Relaxed surfaces of MnPt5 (Cmmm)

Miller indices refer to the conventional cell with roughly a = 3.9 Å, b = 11.9 Å, c = 3.9 Å. A slab's termination, or an adsorbate's site, needn't be the most stable one. Unless it was free, the lattice is the bulk crystal's, which may come from another functional.

A (131) slab with CO added as an adsorbate (CMn8OPt40, net moment 40 μB), relaxed in r2SCAN with the first 24 atoms held:
50
Lattice="4.1407 7.2323 0 -6.9183 7.2323 0 0 0 21.1582" pbc="T T F"
Pt -0.056 1.51 5.934
Pt -1.415 3.921 5.937
Pt -1.445 8.742 5.934
Mn -4.179 8.791 5.862
Mn 1.351 8.791 5.862
Pt -2.804 11.153 5.937
Pt 1.35 3.996 6.011
Pt -5.574 6.398 5.958
Pt -2.76 6.356 5.952
Pt -0.044 6.398 5.958
Pt 2.769 6.356 5.952
Pt -0.039 11.228 6.011
Pt -5.539 9.57 8.139
Pt -0.009 9.57 8.139
Pt -1.393 2.407 8.197
Pt -4.157 7.216 8.174
Mn -1.395 7.223 8.16
Pt 1.373 7.216 8.174
Mn 4.134 7.223 8.16
Pt -2.782 9.639 8.197
Pt -0.01 4.819 8.279
Pt -2.769 4.86 8.275
Pt 2.76 4.86 8.275
Pt -1.399 12.051 8.279
Pt -2.756 8.014 10.39
Pt 2.764 8.019 10.385
Pt -5.502 8.067 10.41
Pt -0.017 8.083 10.41
Pt -2.752 3.238 10.46
Pt 0.008 3.302 10.519
Mn -4.141 5.649 10.495
Pt -1.374 5.66 10.483
Mn 1.391 5.658 10.497
Pt -4.138 10.462 10.474
Pt -1.388 10.521 10.535
Pt -2.762 12.893 10.48
Pt 0.03 1.645 12.664
Pt 1.436 4.139 12.726
Pt -2.762 6.446 12.704
Pt -5.497 6.465 12.706
Pt 0.049 6.462 12.703
Pt 2.755 6.527 12.712
Pt 1.411 8.95 12.72
Pt 0.04 11.355 12.727
Mn -1.352 4.073 12.793
Pt -1.345 8.87 12.79
Mn -2.756 11.376 12.752
Pt -4.151 8.916 12.852
C -2.736 9.015 14.246
O -2.691 9.099 15.413
